Relaxed surfaces of LuRh6SiP3 (P-6m2)

Miller indices refer to the conventional cell with roughly a = 7.0 Å, c = 3.7 Å. A slab's termination, or an adsorbate's site, needn't be the most stable one. Unless it was free, the lattice is the bulk crystal's, which may come from another functional.

A (20-21) slab (4 Lu, 12 P, 24 Rh and 4 Si atoms), relaxed in RPBE with the first 24 atoms held:
44
Lattice="7.0747 0 0 3.5374 9.5994 0 0 0 23.7122" pbc="T T F"
Si 7.075 2.566 6.448
Rh 7.075 0.081 6.682
Rh 7.075 7.15 6.928
Rh 5.657 4.548 6.956
Rh 8.493 4.548 6.956
Lu 3.537 6.696 7.249
Rh 2.112 1.822 7.44
Rh 4.962 1.822 7.44
P 5.609 8.96 7.37
P 8.54 8.96 7.37
P 3.537 3.785 7.581
Si 7.075 5.451 8.728
Rh 7.075 2.944 8.858
Rh 3.537 0.274 9.183
Rh 5.603 7.416 9.253
Rh 8.547 7.416 9.253
Lu 0 0 9.514
Rh 2.141 4.662 9.68
Rh 4.934 4.662 9.68
P 2.014 2.164 9.798
P 5.061 2.164 9.798
P 3.537 6.693 10.126
Si 7.075 8.296 11.087
Rh 7.075 5.789 11.216
Rh 2.081 0.684 11.598
Rh 4.994 0.684 11.598
Rh 3.537 3.131 11.563
Lu 7.075 2.845 11.921
Rh 4.928 7.547 11.998
Rh 9.222 7.547 11.998
P 2.034 5.002 12.192
P 5.04 5.002 12.192
P 3.537 9.513 12.494
Si 3.537 1.571 13.541
Rh 7.075 8.643 13.523
Rh 3.537 6.003 13.82
Rh 1.989 3.477 13.965
Rh 5.086 3.477 13.965
Lu 7.075 5.723 14.172
Rh 1.369 0.66 14.278
Rh 5.706 0.66 14.278
P 5.059 7.866 14.424
P 9.09 7.866 14.424
P 7.075 2.624 14.83

A (20-21) slab (4 Lu, 12 P, 24 Rh and 4 Si atoms), relaxed in RPBE with the first 25 atoms held:
44
Lattice="7.0747 0 0 3.5374 9.5994 0 0 0 23.7122" pbc="T T F"
P 7.075 2.618 6.411
P 5.055 7.849 6.771
P 9.094 7.849 6.771
Rh 1.369 0.648 6.926
Rh 5.705 0.648 6.926
Lu 7.075 5.712 7.038
Rh 1.986 3.468 7.283
Rh 5.089 3.468 7.283
Rh 3.537 5.97 7.383
Si 3.537 1.56 7.676
Rh 7.075 8.631 7.679
P 3.537 9.537 8.728
P 2.014 5.009 9.055
P 5.061 5.009 9.055
Rh 4.934 7.507 9.174
Rh 9.216 7.507 9.174
Lu 7.075 2.844 9.339
Rh 2.065 0.661 9.601
Rh 5.009 0.661 9.601
Rh 3.537 3.119 9.67
Rh 7.075 5.789 9.996
Si 7.075 8.296 10.126
P 3.537 6.693 11.087
P 2.014 2.164 11.414
P 5.061 2.164 11.414
Rh 2.15 4.668 11.525
Rh 4.925 4.668 11.525
Lu 0 -0.001 11.759
Rh 3.537 0.241 11.968
Rh 5.603 7.403 11.985
Rh 8.547 7.403 11.985
Rh 7.075 2.991 12.278
Si 7.075 5.479 12.598
P 3.537 3.768 13.6
Rh 2.104 1.795 13.734
Rh 4.971 1.795 13.734
P 5.611 8.955 13.847
P 8.539 8.955 13.847
Lu 3.537 6.68 13.97
Rh 5.642 4.513 14.269
Rh 8.508 4.513 14.269
Rh 7.075 7.172 14.333
Rh 7.075 0.063 14.562
Si 7.075 2.545 14.716

A (20-21) slab with N added as an adsorbate (4 Lu, 1 N, 12 P, 24 Rh and 4 Si atoms), relaxed in RPBE with the first 25 atoms held:
45
Lattice="7.0747 0 0 3.5374 9.5994 0 0 0 23.7122" pbc="T T F"
P 7.075 2.618 6.411
P 5.055 7.849 6.771
P 9.094 7.849 6.771
Rh 1.369 0.648 6.926
Rh 5.705 0.648 6.926
Lu 7.075 5.712 7.038
Rh 1.986 3.468 7.283
Rh 5.089 3.468 7.283
Rh 3.537 5.97 7.383
Si 3.537 1.56 7.676
Rh 7.075 8.631 7.679
P 3.537 9.537 8.728
P 2.014 5.009 9.055
P 5.061 5.009 9.055
Rh 4.934 7.507 9.174
Rh 9.216 7.507 9.174
Lu 7.075 2.844 9.339
Rh 2.065 0.661 9.601
Rh 5.009 0.661 9.601
Rh 3.537 3.119 9.67
Rh 7.075 5.789 9.996
Si 7.075 8.296 10.126
P 3.537 6.693 11.087
P 2.014 2.164 11.414
P 5.061 2.164 11.414
Rh 2.159 4.676 11.487
Rh 4.924 4.676 11.537
Lu 10.571 9.566 11.733
Rh 3.548 0.254 11.982
Rh 5.594 7.427 11.966
Rh 8.515 7.395 12.014
Rh 7.075 2.972 12.271
Si 7.088 5.446 12.52
P 3.554 3.809 13.539
Rh 2.112 1.829 13.73
Rh 4.93 1.879 13.74
P 5.568 9.031 13.8
P 8.494 8.924 13.869
Rh 8.539 4.54 14.205
Lu 3.584 6.766 14.155
Rh 5.671 4.573 14.356
Rh 6.871 7.079 14.374
Rh 7.026 0.127 14.505
Si 7.081 2.572 14.705
N 5.404 6.258 15.312

A (20-21) slab with N added as an adsorbate (4 Lu, 1 N, 12 P, 24 Rh and 4 Si atoms), relaxed in RPBE with the first 25 atoms held:
45
Lattice="7.0747 0 0 3.5374 9.5994 0 0 0 23.7122" pbc="T T F"
P 7.075 2.618 6.411
P 5.055 7.849 6.771
P 9.094 7.849 6.771
Rh 1.369 0.648 6.926
Rh 5.705 0.648 6.926
Lu 7.075 5.712 7.038
Rh 1.986 3.468 7.283
Rh 5.089 3.468 7.283
Rh 3.537 5.97 7.383
Si 3.537 1.56 7.676
Rh 7.075 8.631 7.679
P 3.537 9.537 8.728
P 2.014 5.009 9.055
P 5.061 5.009 9.055
Rh 4.934 7.507 9.174
Rh 9.216 7.507 9.174
Lu 7.075 2.844 9.339
Rh 2.065 0.661 9.601
Rh 5.009 0.661 9.601
Rh 3.537 3.119 9.67
Rh 7.075 5.789 9.996
Si 7.075 8.296 10.126
P 3.537 6.693 11.087
P 2.014 2.164 11.414
P 5.061 2.164 11.414
Rh 2.15 4.666 11.548
Rh 4.925 4.666 11.548
Lu 3.537 9.58 11.736
Rh 3.537 0.256 11.993
Rh 5.623 7.404 11.983
Rh 8.526 7.404 11.983
Rh 7.075 2.969 12.286
Si 7.075 5.428 12.469
P 3.537 3.809 13.702
Rh 2.12 1.846 13.767
Rh 4.955 1.846 13.767
P 5.603 8.951 13.842
P 8.547 8.951 13.842
Lu 3.537 6.67 13.913
Rh 5.731 4.578 14.388
Rh 8.418 4.578 14.388
Rh 7.075 7.074 14.359
Rh 7.075 0.035 14.537
Si 7.075 2.425 14.668
N 7.075 5.548 15.481

A (20-21) slab with O added as an adsorbate (4 Lu, 1 O, 12 P, 24 Rh and 4 Si atoms), relaxed in RPBE with the first 25 atoms held:
45
Lattice="7.0747 0 0 3.5374 9.5994 0 0 0 23.7122" pbc="T T F"
P 7.075 2.618 6.411
P 5.055 7.849 6.771
P 9.094 7.849 6.771
Rh 1.369 0.648 6.926
Rh 5.705 0.648 6.926
Lu 7.075 5.712 7.038
Rh 1.986 3.468 7.283
Rh 5.089 3.468 7.283
Rh 3.537 5.97 7.383
Si 3.537 1.56 7.676
Rh 7.075 8.631 7.679
P 3.537 9.537 8.728
P 2.014 5.009 9.055
P 5.061 5.009 9.055
Rh 4.934 7.507 9.174
Rh 9.216 7.507 9.174
Lu 7.075 2.844 9.339
Rh 2.065 0.661 9.601
Rh 5.009 0.661 9.601
Rh 3.537 3.119 9.67
Rh 7.075 5.789 9.996
Si 7.075 8.296 10.126
P 3.537 6.693 11.087
P 2.014 2.164 11.414
P 5.061 2.164 11.414
Rh 2.166 4.679 11.497
Rh 4.932 4.675 11.523
Lu 10.581 9.58 11.738
Rh 3.543 0.25 11.968
Rh 5.586 7.429 11.963
Rh 8.529 7.391 12.017
Rh 7.077 2.991 12.281
Si 7.083 5.466 12.546
P 3.584 3.8 13.539
Rh 2.113 1.82 13.736
Rh 4.949 1.845 13.727
P 8.507 8.923 13.844
P 5.593 9.034 13.794
Rh 8.574 4.549 14.21
Lu 3.665 6.729 14.203
Rh 5.718 4.526 14.333
Rh 6.951 7.17 14.364
Rh 7.038 0.107 14.517
Si 7.096 2.572 14.708
O 5.314 6.291 15.403

A (20-21) slab with O added as an adsorbate (4 Lu, 1 O, 12 P, 24 Rh and 4 Si atoms), relaxed in RPBE with the first 24 atoms held:
45
Lattice="7.0747 0 0 3.5374 9.5994 0 0 0 23.7122" pbc="T T F"
Si 7.075 2.566 6.448
Rh 7.075 0.081 6.682
Rh 7.075 7.15 6.928
Rh 5.657 4.548 6.956
Rh 8.493 4.548 6.956
Lu 3.537 6.696 7.249
Rh 2.112 1.822 7.44
Rh 4.962 1.822 7.44
P 5.609 8.96 7.37
P 8.54 8.96 7.37
P 3.537 3.785 7.581
Si 7.075 5.451 8.728
Rh 7.075 2.944 8.858
Rh 3.537 0.274 9.183
Rh 5.603 7.416 9.253
Rh 8.547 7.416 9.253
Lu 0 0 9.514
Rh 2.141 4.662 9.68
Rh 4.934 4.662 9.68
P 2.014 2.164 9.798
P 5.061 2.164 9.798
P 3.537 6.693 10.126
Si 7.075 8.296 11.087
Rh 7.075 5.789 11.216
Rh 3.542 3.122 11.548
Rh 2.072 0.706 11.589
Rh 5.011 0.664 11.61
Lu 7.103 2.844 11.906
Rh 4.851 7.62 11.931
P 5.097 4.944 12.161
P 2.035 5 12.197
Rh 9.137 7.432 12.172
P 3.524 9.529 12.489
Si 3.516 1.56 13.55
Rh 6.988 8.677 13.476
Rh 3.748 5.854 13.749
Rh 1.994 3.448 13.937
Rh 5.104 3.415 13.937
Rh 1.321 0.64 14.276
Lu 7.12 5.705 14.302
Rh 5.655 0.672 14.362
P 5.018 7.819 14.366
P 8.931 7.984 14.455
P 7.074 2.621 14.824
O 8.631 6.812 15.5
